Relaxed structures from a DFT study of these cases:
- an O vacancy with added 2 H near the interface of nitrided SiO2 on the polar faces of 4H-SiC
- an O vacancy near the interface of nitrided SiO2 on the polar faces of 4H-SiC

They can include metastable forms and reference structures, such as a clean host or a free molecule. Learned potentials proposed many of the starting structures, and made any amorphous part.

A periodic cell (C83H5N13O61Si122, charge +2), relaxed in r2SCAN:
284
Lattice="11.0972 0 0 -0.4268 11.089 0 -0.4669 -0.38 26.8402" pbc="T T T"
C 7.988 0.697 0.537
C 2.029 2.054 0.708
C 6.345 6.51 0.747
C 3.288 7.284 0.686
C 0.212 7.942 0.68
C 10.133 2.933 0.791
N 5.007 1.373 0.92
C 1.218 5.052 0.861
N 8.377 8.781 0.882
N 5.407 9.562 0.861
N 2.45 10.245 0.937
N 10.545 10.966 0.894
N 7.098 3.603 0.968
N 4.196 4.279 0.97
N 9.254 5.818 1.004
Si 7.106 10.004 1.237
Si 1.578 0.32 1.347
Si 9.731 1.131 1.295
Si 6.683 1.897 1.337
Si 3.758 2.583 1.349
Si 5.03 7.848 1.263
Si 1.995 8.546 1.32
Si 10.048 9.283 1.282
Si 4.14 10.754 1.346
Si 0.766 3.325 1.415
Si 8.78 4.129 1.418
Si 5.845 4.772 1.424
Si 2.947 5.51 1.415
Si 8.053 7.07 1.391
Si -0.155 6.243 1.456
C 1.578 0.374 3.246
C 9.685 1.129 3.209
C 6.71 1.852 3.238
C 4.994 7.767 3.189
C 1.992 8.493 3.225
C 10.127 9.234 3.208
C 7.131 10.024 3.178
C 4.141 10.729 3.242
C 3.712 2.587 3.255
C 0.746 3.328 3.291
C 8.834 4.082 3.294
C 5.857 4.823 3.299
C 2.882 5.558 3.29
C -0.118 6.281 3.314
C 7.983 7.051 3.274
Si 6.7 8.292 3.839
Si 3.711 9.001 3.844
Si 8.839 10.483 3.831
Si 6.277 0.134 3.858
Si 3.286 0.865 3.876
Si 0.3 1.6 3.874
Si 8.408 2.348 3.875
Si 5.424 3.083 3.884
Si 2.453 3.824 3.901
Si 10.548 4.555 3.911
Si 7.56 5.321 3.907
Si 4.582 6.058 3.889
Si 1.592 6.782 3.893
Si 9.693 7.532 3.892
Si 0.723 9.736 3.86
C 6.274 0.131 5.769
C 3.288 0.869 5.784
C 0.299 1.605 5.78
C 8.412 2.346 5.779
C 5.425 3.087 5.785
C 2.444 3.829 5.799
C 10.55 4.563 5.804
C 7.56 5.316 5.8
C 4.575 6.057 5.789
C 1.587 6.787 5.795
C 9.692 7.53 5.791
C 6.696 8.276 5.757
C 3.71 8.999 5.762
C 0.727 9.738 5.772
C 8.837 10.479 5.752
Si 1.582 0.372 6.388
Si 9.689 1.109 6.383
Si 6.704 1.852 6.387
Si 3.72 2.593 6.399
Si 0.734 3.33 6.398
Si 8.836 4.074 6.395
Si 5.851 4.819 6.394
Si 2.869 5.559 6.402
Si -0.123 6.297 6.399
Si 7.979 7.045 6.393
Si 4.995 7.78 6.389
Si 2.007 8.512 6.397
Si 10.118 9.255 6.391
Si 7.127 9.993 6.379
Si 4.14 10.723 6.385
C 1.583 0.375 8.294
C 9.691 1.109 8.286
C 6.702 1.856 8.286
C 3.719 2.596 8.305
C 0.733 3.333 8.304
C 8.834 4.077 8.291
C 5.847 4.819 8.293
C 2.864 5.557 8.307
C -0.125 6.298 8.298
C 7.98 7.043 8.296
C 4.992 7.774 8.293
C 2.003 8.513 8.31
C 10.12 9.257 8.297
C 7.125 9.99 8.285
C 4.136 10.721 8.297
Si -0.119 -0.112 8.918
Si 7.979 0.623 8.902
Si 4.999 1.356 8.904
Si 2.014 2.091 8.906
Si 10.11 2.838 8.883
Si 7.123 3.583 8.901
Si 4.148 4.327 8.914
Si 1.153 5.07 8.906
Si 9.264 5.807 8.906
Si 6.272 6.545 8.913
Si 3.287 7.286 8.919
Si 0.292 8.02 8.929
Si 8.411 8.77 8.912
Si 5.419 9.491 8.917
Si 2.428 10.235 8.931
C -0.113 -0.101 10.837
C 7.974 0.626 10.805
C 5.002 1.349 10.812
C 2.016 2.093 10.832
C 10.106 2.837 10.784
C 7.123 3.586 10.8
C 4.151 4.331 10.837
C 1.151 5.069 10.831
C 9.268 5.806 10.813
C 6.274 6.545 10.821
C 3.28 7.289 10.838
C 8.413 8.781 10.816
C 5.409 9.482 10.828
C 0.279 8.017 10.853
C 2.419 10.229 10.858
Si 0.706 3.326 11.323
Si 9.679 1.115 11.402
Si 6.705 1.865 11.425
Si 3.744 2.586 11.388
Si 8.831 4.077 11.38
Si 5.874 4.826 11.449
Si 2.866 5.575 11.413
Si 7.988 7.054 11.409
Si 7.113 9.992 11.427
Si 4.137 10.715 11.444
Si 1.585 0.373 11.488
Si -0.138 6.293 11.47
Si 4.991 7.756 11.468
Si 1.979 8.498 11.475
Si 10.111 9.275 11.463
C 0.83 3.346 13.236
C 9.675 1.136 13.294
C 6.701 1.866 13.307
C 3.792 2.588 13.334
C 8.845 4.059 13.26
C 8 7.066 13.277
C 7.097 9.999 13.318
C 4.13 10.713 13.334
C 5.919 4.836 13.373
C 2.885 5.577 13.394
C -0.141 6.28 13.448
C 4.974 7.734 13.397
C 1.968 8.474 13.365
C 10.108 9.321 13.379
C 1.6 0.389 13.514
Si 2.542 3.834 13.546
Si 6.259 0.147 13.939
Si 0.251 1.615 13.87
Si 8.399 2.362 13.934
Si 10.511 4.52 13.859
Si 7.655 5.353 13.896
Si 6.698 8.259 13.939
Si 3.685 8.985 13.928
Si 8.768 10.53 13.942
Si 3.353 0.876 14.015
Si 5.509 3.129 13.998
Si 9.652 7.615 13.965
Si 4.615 5.995 14.055
Si 1.565 6.749 14.1
Si 0.716 9.706 14.085
C 0.251 3.19 14.856
H 8.437 2.415 15.409
H 6.712 8.219 15.415
O 8.009 5.428 15.502
O 3.49 8.951 15.549
O 3.662 1.041 15.618
H 1.017 3.406 15.609
O 8.544 10.74 15.557
N 6.261 0.314 15.671
N 5.463 3.094 15.744
O 4.569 5.654 15.674
N 9.497 7.786 15.671
N 0.741 9.415 15.822
N 1.655 6.789 15.863
Si 5.117 1.457 16.306
Si 2.15 8.441 16.317
Si 9.009 6.315 16.432
Si 7.207 10.808 16.54
O 10.4 5.441 16.65
Si 5.056 4.487 16.736
Si -0.626 8.784 16.714
H 7.001 9.461 17.059
Si 0.629 6.261 17.199
O 7.811 0.776 17.748
O 6.15 5.192 17.697
O 8.248 6.751 17.748
O 0.029 7.684 17.718
O 3.944 3.903 17.794
O 2.604 8.417 17.835
O 9.746 9.702 17.826
O 4.942 1.506 17.909
Si 6.902 6.35 18.549
O 1.172 5.655 18.609
O 6.002 7.685 18.718
O 0.338 0.629 18.785
Si 4.028 2.58 18.761
O 2.55 1.975 18.953
Si 10.032 10.492 19.221
Si 7.621 0.407 19.324
Si 2.494 8.843 19.388
O 6.043 10.341 19.444
O 2.125 10.415 19.389
Si 1.757 0.729 19.572
O 9.041 -0.173 19.791
Si 5.564 8.817 19.806
O 7.464 5.783 19.934
Si 0.697 6.366 20.049
O 3.969 8.733 20.012
O 7.434 1.791 20.119
O 10.158 6.215 20.113
O 1.439 7.828 20.09
O 4.658 2.826 20.21
O -0.36 9.81 20.544
Si 8.827 5.53 20.781
O 8.958 3.909 20.918
O 1.421 0.865 21.16
O 6.243 8.389 21.197
Si 7.933 2.728 21.364
O 1.211 5.635 21.395
Si 5.141 2.63 21.748
Si 0.218 10.671 21.827
O 6.558 3.401 21.916
O 5.452 1.084 22.143
O 7.608 10.404 22.144
O 8.578 6.198 22.216
O 8.648 1.821 22.498
Si 6.617 9.196 22.536
O 3.981 3.126 22.738
O 10.53 0.036 22.765
O 1.275 9.9 22.782
Si 8.973 0.312 22.995
Si 1.304 5.774 23.005
O 5.312 9.818 23.245
O 2.358 6.917 23.438
Si 5.282 0.247 23.523
Si 7.734 6.625 23.509
O 7.346 8.181 23.516
O 1.833 4.366 23.563
O 6.404 5.713 23.655
O -0.094 6.126 23.723
O 3.718 0.233 23.845
Si 3.192 3.656 24.038
Si 2.046 10.354 24.145
O 8.616 -0.001 24.56
O 4.598 7.313 24.703
O 6.137 0.876 24.77
O 4.211 4.672 24.777
Si 5.305 5.856 24.822
O 8.641 6.51 24.82
Si 3.001 7.522 24.784
O 2.589 9.06 24.921
O 1.513 0.121 25.117
O 2.662 2.523 25.067
Si 10.137 6.041 25.088
O -0.049 2.145 25.198
O 8.276 2.362 25.34
Si 7.601 0.864 25.497
O 10.004 4.459 25.46
Si 1.431 1.644 25.666
Si 9.742 2.902 25.807
O 2.523 6.701 26.112
O -0.28 7.138 26.114
O 6.143 5.85 26.202
H 0.795 4.676 26.611

A periodic cell (C83H5N13O61Si122, charge +1, net moment 1 μB), relaxed in r2SCAN:
284
Lattice="11.0972 0 0 -0.4268 11.089 0 -0.4669 -0.38 26.8402" pbc="T T T"
C 7.993 0.697 0.529
C 2.034 2.048 0.711
C 6.344 6.509 0.746
C 3.293 7.278 0.678
C 0.214 7.937 0.661
C 10.137 2.926 0.787
N 5.01 1.377 0.915
C 1.226 5.051 0.865
N 8.379 8.783 0.873
N 5.409 9.565 0.855
N 2.455 10.247 0.934
N 10.549 10.966 0.89
N 7.102 3.606 0.959
N 4.199 4.281 0.97
N 9.259 5.817 0.991
Si 7.108 10.007 1.236
Si 9.734 1.129 1.298
Si 6.687 1.901 1.333
Si 5.031 7.85 1.262
Si 1.999 8.546 1.307
Si 10.051 9.283 1.275
Si 4.143 10.757 1.347
Si 1.582 0.319 1.355
Si 3.762 2.585 1.352
Si 0.771 3.325 1.415
Si 8.785 4.131 1.411
Si 5.848 4.774 1.427
Si 2.952 5.511 1.42
Si 8.055 7.072 1.383
Si -0.151 6.244 1.45
C 1.579 0.382 3.246
C 9.686 1.136 3.206
C 6.712 1.862 3.231
C 4.995 7.777 3.184
C 1.993 8.5 3.213
C 10.129 9.242 3.198
C 7.132 10.033 3.171
C 4.143 10.739 3.239
C 3.714 2.595 3.253
C 0.748 3.336 3.287
C 8.836 4.091 3.285
C 5.858 4.831 3.296
C 2.886 5.567 3.289
C -0.117 6.292 3.305
C 7.983 7.06 3.264
Si 6.701 8.304 3.838
Si 3.711 9.012 3.843
Si 8.839 10.492 3.829
Si 6.278 0.146 3.859
Si 3.288 0.875 3.881
Si 0.301 1.609 3.875
Si 8.409 2.358 3.873
Si 5.426 3.093 3.887
Si 2.455 3.834 3.903
Si 10.55 4.566 3.907
Si 7.561 5.332 3.904
Si 4.585 6.069 3.89
Si 1.594 6.793 3.891
Si 9.693 7.544 3.887
Si 0.724 9.744 3.859
C 8.835 10.497 5.744
C 6.274 0.151 5.766
C 3.288 0.887 5.782
C 0.299 1.622 5.775
C 8.411 2.365 5.773
C 5.426 3.105 5.783
C 2.445 3.848 5.793
C 10.549 4.583 5.794
C 7.558 5.337 5.791
C 4.576 6.079 5.782
C 1.588 6.807 5.786
C 9.689 7.552 5.781
C 6.692 8.299 5.752
C 3.71 9.019 5.756
C 0.727 9.754 5.766
Si 1.581 0.39 6.393
Si 9.688 1.128 6.381
Si 6.704 1.872 6.394
Si 3.72 2.613 6.404
Si 0.734 3.351 6.397
Si 8.834 4.097 6.389
Si 5.848 4.84 6.396
Si 2.871 5.58 6.401
Si -0.125 6.32 6.391
Si 7.975 7.069 6.389
Si 4.991 7.801 6.395
Si 2.009 8.531 6.4
Si 10.116 9.277 6.389
Si 7.126 10.016 6.384
Si 4.14 10.743 6.391
C 1.582 0.399 8.291
C 9.688 1.136 8.273
C 6.701 1.883 8.289
C 3.717 2.624 8.297
C 0.73 3.363 8.291
C 8.827 4.111 8.274
C 5.838 4.849 8.288
C 2.866 5.586 8.292
C -0.13 6.335 8.28
C 7.971 7.077 8.285
C 4.985 7.804 8.294
C 2.006 8.539 8.306
C 10.115 9.292 8.29
C 7.123 10.024 8.288
C 4.138 10.749 8.294
Si -0.123 -0.075 8.926
Si 7.986 0.658 8.919
Si 4.992 1.387 8.917
Si 2.014 2.119 8.909
Si 10.102 2.865 8.87
Si 7.115 3.618 8.894
Si 4.136 4.353 8.928
Si 1.157 5.109 8.891
Si 9.258 5.845 8.886
Si 6.263 6.575 8.916
Si 3.283 7.304 8.941
Si 0.291 8.061 8.917
Si 8.407 8.804 8.915
Si 5.418 9.521 8.928
Si 2.431 10.263 8.937
C 10.091 2.88 10.747
C -0.117 -0.055 10.841
C 7.992 0.675 10.83
C 4.987 1.391 10.812
C 2.01 2.125 10.813
C 7.107 3.633 10.787
C 4.133 4.36 10.839
C 1.148 5.128 10.783
C 9.256 5.861 10.784
C 6.262 6.581 10.818
C 0.279 8.081 10.832
C 8.409 8.822 10.815
C 5.414 9.515 10.835
C 3.27 7.297 10.86
C 2.428 10.262 10.853
Si 0.707 3.384 11.275
Si 8.819 4.124 11.327
Si 6.69 1.908 11.412
Si 3.715 2.629 11.445
Si 5.844 4.863 11.45
Si -0.136 6.359 11.398
Si 7.969 7.099 11.405
Si 7.117 10.038 11.443
Si 1.588 0.408 11.499
Si 9.709 1.18 11.457
Si 2.843 5.567 11.491
Si 4.978 7.786 11.483
Si 1.986 8.534 11.476
Si 10.104 9.328 11.466
Si 4.144 10.755 11.453
C 0.673 3.422 13.105
C 8.818 4.152 13.228
C 6.687 1.935 13.277
C 3.716 2.627 13.331
C 7.967 7.119 13.274
C 7.113 10.057 13.333
C 4.157 10.742 13.348
C 9.739 1.223 13.397
C 5.872 4.875 13.368
C 2.82 5.515 13.444
C -0.159 6.379 13.382
C 4.956 7.76 13.414
C 1.964 8.509 13.364
C 10.095 9.371 13.383
C 1.611 0.412 13.462
Si 10.522 4.631 13.553
Si 6.285 0.217 13.935
Si 8.394 2.446 13.878
Si 7.597 5.407 13.879
Si 9.623 7.667 13.942
Si 3.679 9.021 13.936
Si 3.354 0.907 13.991
Si 0.415 1.79 13.991
Si 5.429 3.165 13.969
Si 2.31 3.723 13.961
Si 6.677 8.32 13.963
Si 8.787 10.602 13.97
Si 4.54 6.003 14.063
Si 1.57 6.763 14.068
Si 0.71 9.754 14.074
H 8.373 2.623 15.333
C 1.364 2.769 15.365
H 6.702 8.306 15.445
O 7.929 5.454 15.487
O 3.675 0.988 15.612
O 3.464 8.966 15.56
O 8.559 10.737 15.605
N 6.35 0.487 15.658
N 5.388 3.137 15.727
O 4.532 5.696 15.698
N 9.468 7.781 15.654
N 1.621 6.797 15.836
N 0.712 9.421 15.824
Si 5.09 1.499 16.275
Si 2.118 8.438 16.303
H 1.429 2.71 16.448
Si 8.978 6.299 16.393
Si 7.851 0.422 16.518
O 10.372 5.396 16.541
Si 4.993 4.504 16.734
Si 10.447 8.758 16.707
H 8.408 1.708 16.959
Si 0.596 6.211 17.133
O 6.103 5.175 17.704
O 8.243 6.69 17.75
O -0.025 7.613 17.687
O 3.903 3.894 17.817
O 2.555 8.383 17.832
O 4.959 1.519 17.889
O 9.742 9.64 17.863
O 7.027 10.785 17.88
O 1.114 5.577 18.552
Si 6.9 6.29 18.559
Si 3.996 2.543 18.739
O 0.32 0.553 18.823
O 6.022 7.624 18.839
O 2.533 1.88 18.907
Si 10.014 10.414 19.259
Si 2.425 8.739 19.396
O 2.129 10.33 19.449
Si 7.502 0.054 19.45
Si 1.755 0.651 19.582
O 9.03 -0.252 19.858
O 7.448 5.659 19.924
O 7.36 1.599 19.957
Si 0.646 6.26 20.004
Si 5.456 8.591 20.018
O 5.904 10.153 19.964
O 10.118 6.061 20.11
O 1.322 7.747 20.052
O 3.855 8.481 20.083
O 4.569 2.744 20.22
O -0.361 9.749 20.583
O 8.929 3.72 20.809
Si 8.796 5.352 20.762
O 1.423 0.816 21.173
Si 7.883 2.535 21.212
O 1.204 5.561 21.36
O 6.067 8.08 21.419
Si 5.117 2.542 21.727
O 6.556 3.279 21.791
Si 0.22 10.624 21.848
O 5.438 1.003 22.148
O 8.551 5.978 22.225
O 7.68 10.105 22.162
O 8.54 1.602 22.36
Si 6.595 9.004 22.636
O 10.526 -0.019 22.788
O 4.015 3.076 22.762
O 1.279 9.857 22.803
Si 8.943 0.149 22.954
Si 1.303 5.715 22.968
O 2.352 6.86 23.413
O 5.377 9.777 23.35
O 1.835 4.308 23.528
Si 7.727 6.438 23.524
Si 5.298 0.201 23.55
O 7.336 7.994 23.613
O 6.388 5.539 23.676
O -0.087 6.081 23.702
O 3.734 0.17 23.866
Si 3.186 3.602 24.035
Si 2.056 10.3 24.163
O 8.558 -0.07 24.529
O 4.598 7.241 24.64
O 6.126 0.894 24.78
O 4.173 4.619 24.81
Si 5.288 5.782 24.824
O 8.643 6.332 24.828
Si 3.004 7.459 24.758
O 2.598 8.995 24.919
O 1.533 0.061 25.147
O 2.652 2.466 25.052
Si 10.169 5.979 25.084
O -0.048 2.057 25.198
O 8.312 2.323 25.302
Si 7.602 0.843 25.482
O 10.1 4.396 25.462
Si 1.435 1.59 25.676
Si 9.769 2.854 25.804
O 2.543 6.657 26.104
O -0.287 7.119 26.092
O 6.123 5.833 26.201
H 0.814 4.671 26.617

A periodic cell (C83H5N13O61Si122), relaxed in r2SCAN:
284
Lattice="11.0972 0 0 -0.4268 11.089 0 -0.4669 -0.38 26.8402" pbc="T T T"
C 7.993 0.704 0.548
C 2.034 2.061 0.717
C 3.293 7.291 0.697
C 0.216 7.949 0.688
C 10.137 2.94 0.8
C 6.347 6.517 0.758
N 5.011 1.379 0.927
C 1.223 5.059 0.868
N 8.381 8.788 0.889
N 5.412 9.568 0.869
N 2.456 10.251 0.944
N 10.55 10.973 0.9
N 7.101 3.609 0.974
N 4.2 4.286 0.975
N 9.257 5.825 1.008
Si 9.735 1.137 1.312
Si 5.034 7.855 1.284
Si 2.001 8.553 1.335
Si 10.053 9.29 1.298
Si 7.11 10.009 1.257
Si 1.583 0.326 1.363
Si 6.687 1.904 1.355
Si 3.764 2.59 1.366
Si 0.771 3.333 1.429
Si 8.784 4.137 1.433
Si 5.849 4.778 1.439
Si 2.951 5.517 1.43
Si 8.055 7.078 1.406
Si 4.145 10.76 1.365
Si -0.151 6.251 1.469
C 9.689 1.135 3.216
C 6.715 1.858 3.246
C 4.999 7.775 3.2
C 1.998 8.499 3.232
C 10.131 9.241 3.212
C 7.134 10.031 3.187
C 1.583 0.38 3.253
C 3.718 2.593 3.262
C 0.751 3.336 3.296
C 8.837 4.089 3.301
C 5.861 4.83 3.304
C 2.888 5.566 3.297
C -0.114 6.289 3.319
C 7.986 7.059 3.28
C 4.147 10.735 3.252
Si 8.843 10.489 3.848
Si 6.282 0.142 3.881
Si 3.292 0.871 3.894
Si 0.305 1.606 3.888
Si 8.412 2.354 3.892
Si 5.432 3.091 3.902
Si 2.459 3.831 3.916
Si 10.553 4.563 3.925
Si 7.562 5.33 3.924
Si 4.589 6.065 3.907
Si 1.597 6.788 3.91
Si 9.696 7.54 3.907
Si 6.705 8.3 3.862
Si 3.716 9.008 3.866
Si 0.727 9.741 3.876
C 6.28 0.14 5.783
C 3.294 0.875 5.789
C 0.304 1.609 5.78
C 8.416 2.353 5.785
C 5.436 3.095 5.791
C 2.452 3.836 5.8
C 10.553 4.571 5.804
C 7.562 5.326 5.804
C 4.585 6.065 5.795
C 1.593 6.793 5.799
C 9.693 7.54 5.794
C 6.699 8.285 5.771
C 3.715 9.006 5.774
C 0.731 9.739 5.774
C 8.84 10.482 5.756
Si 1.585 0.373 6.4
Si 9.694 1.112 6.396
Si 6.711 1.861 6.418
Si 3.732 2.602 6.413
Si 0.74 3.337 6.41
Si 8.838 4.085 6.408
Si 5.857 4.825 6.422
Si 2.88 5.565 6.416
Si -0.123 6.306 6.41
Si 7.983 7.052 6.417
Si 4.999 7.786 6.417
Si 2.012 8.515 6.421
Si 10.122 9.261 6.412
Si 7.133 10.001 6.407
Si 4.145 10.732 6.413
C 1.586 0.369 8.282
C 9.693 1.107 8.277
C 6.71 1.864 8.309
C 3.737 2.606 8.293
C 0.74 3.339 8.292
C 8.831 4.091 8.282
C 5.852 4.824 8.311
C 2.881 5.565 8.296
C -0.128 6.312 8.287
C 7.984 7.049 8.31
C 4.996 7.78 8.31
C 2.009 8.515 8.32
C 10.123 9.265 8.307
C 7.13 9.999 8.303
C 4.142 10.731 8.312
Si -0.115 -0.1 8.941
Si 7.99 0.633 8.939
Si 5.002 1.37 8.943
Si 2.038 2.083 8.892
Si 10.097 2.84 8.872
Si 7.134 3.594 8.939
Si 4.148 4.33 8.95
Si 1.167 5.098 8.893
Si 9.272 5.809 8.93
Si 6.276 6.549 8.943
Si 8.416 8.776 8.939
Si 5.423 9.498 8.946
Si 3.29 7.283 8.956
Si 0.295 8.026 8.952
Si 2.432 10.239 8.954
C 10.089 2.838 10.723
C 7.992 0.638 10.84
C 4.997 1.371 10.841
C 2.049 2.074 10.755
C 7.141 3.598 10.835
C 1.167 5.11 10.756
C 9.277 5.807 10.828
C 6.278 6.548 10.84
C 8.418 8.784 10.833
C 5.415 9.488 10.847
C -0.109 -0.088 10.851
C 4.15 4.333 10.86
C 3.28 7.275 10.863
C 0.282 8.024 10.862
C 2.423 10.234 10.866
Si 0.735 3.337 11.161
Si 8.87 4.072 11.437
Si 7.996 7.05 11.433
Si 1.593 0.401 11.51
Si 9.709 1.152 11.459
Si 6.704 1.875 11.457
Si 3.709 2.606 11.47
Si 5.869 4.824 11.482
Si 2.847 5.545 11.494
Si -0.118 6.283 11.49
Si 4.986 7.753 11.491
Si 1.986 8.501 11.491
Si 10.12 9.287 11.483
Si 7.122 10.001 11.455
Si 4.139 10.73 11.463
C 0.736 3.33 12.886
C 6.685 1.879 13.334
C 8.907 4.063 13.34
C 8.006 7.058 13.297
C 7.112 10.006 13.341
C 4.137 10.716 13.348
C 9.724 1.178 13.374
C 3.693 2.621 13.383
C 5.911 4.832 13.398
C 2.826 5.508 13.435
C -0.124 6.261 13.448
C 4.965 7.721 13.413
C 1.969 8.492 13.379
C 10.113 9.322 13.392
C 1.598 0.424 13.505
Si 6.261 0.153 13.944
Si 0.362 1.843 13.918
Si 2.214 3.743 13.9
Si -0.376 4.391 13.9
Si 7.672 5.333 13.923
Si 6.699 8.252 13.949
Si 3.686 8.99 13.933
Si 3.343 0.896 14.018
Si 8.402 2.375 13.968
Si 5.432 3.127 14.001
Si 9.68 7.592 13.962
Si 8.797 10.562 13.961
Si 4.556 5.959 14.059
Si 1.571 6.74 14.091
Si 0.72 9.752 14.078
C 0.732 3.311 15.208
H 8.398 2.409 15.448
H 6.712 8.22 15.427
O 7.964 5.453 15.542
O 3.659 0.997 15.64
O 3.494 8.948 15.56
O 8.55 10.715 15.589
N 6.262 0.312 15.685
O 4.56 5.656 15.699
N 9.507 7.786 15.677
N 5.436 3.086 15.765
N 0.741 9.44 15.83
N 1.637 6.808 15.874
Si 5.099 1.447 16.306
H 0.72 3.289 16.298
Si 2.14 8.45 16.306
Si 8.989 6.332 16.439
Si 7.205 10.806 16.54
Si 5.041 4.482 16.738
O 10.36 5.457 16.718
Si -0.618 8.789 16.708
H 6.991 9.472 17.096
Si 0.616 6.269 17.189
O 6.134 5.183 17.722
O 0.035 7.7 17.735
O 7.813 0.773 17.76
O 3.944 3.911 17.831
O 8.222 6.79 17.757
O 2.603 8.443 17.835
O 9.753 9.702 17.84
O 4.929 1.494 17.922
Si 6.885 6.354 18.542
O 1.168 5.666 18.613
O 5.971 7.679 18.744
O 0.315 0.648 18.819
Si 4.025 2.576 18.759
O 2.539 1.989 18.983
Si 10.023 10.49 19.226
Si 7.618 0.4 19.322
Si 2.481 8.856 19.379
O 2.104 10.427 19.41
O 6.033 10.344 19.47
Si 1.742 0.743 19.584
O 9.03 -0.185 19.81
Si 5.543 8.821 19.815
O 7.455 5.794 19.939
Si 0.692 6.381 20.033
O 3.949 8.754 20.032
O 7.433 1.783 20.13
O 10.152 6.227 20.126
O 1.435 7.842 20.103
O 4.655 2.804 20.222
O -0.371 9.814 20.561
Si 8.819 5.537 20.772
O 8.952 3.913 20.919
O 1.412 0.874 21.181
O 6.216 8.395 21.216
Si 7.932 2.727 21.362
O 1.203 5.65 21.392
Si 5.142 2.621 21.749
Si 0.211 10.676 21.834
O 6.558 3.396 21.925
O 5.458 1.079 22.163
O 8.574 6.191 22.221
O 7.602 10.405 22.162
O 8.65 1.825 22.504
Si 6.609 9.197 22.548
O 3.987 3.119 22.749
O 10.526 0.035 22.784
O 1.269 9.908 22.796
Si 8.969 0.317 23.004
Si 1.301 5.781 22.997
O 5.317 9.821 23.282
O 2.352 6.923 23.444
Si 5.285 0.251 23.545
Si 7.736 6.623 23.512
O 7.345 8.178 23.52
O 1.838 4.373 23.552
O 6.405 5.711 23.666
O -0.093 6.125 23.73
O 3.72 0.237 23.862
Si 3.192 3.661 24.038
Si 2.044 10.361 24.154
O 8.611 0.006 24.57
O 4.596 7.318 24.692
O 6.136 0.887 24.79
O 4.208 4.678 24.778
Si 5.303 5.862 24.828
O 8.644 6.514 24.823
Si 2.999 7.526 24.789
O 2.586 9.063 24.926
O 1.514 0.129 25.127
O 2.656 2.533 25.069
Si 10.14 6.045 25.097
O -0.047 2.151 25.208
O 8.28 2.368 25.348
Si 7.602 0.87 25.517
O 10.004 4.463 25.463
Si 1.432 1.651 25.681
Si 9.745 2.907 25.822
O 2.534 6.706 26.119
O -0.277 7.145 26.118
O 6.136 5.864 26.208
H 0.803 4.685 26.618
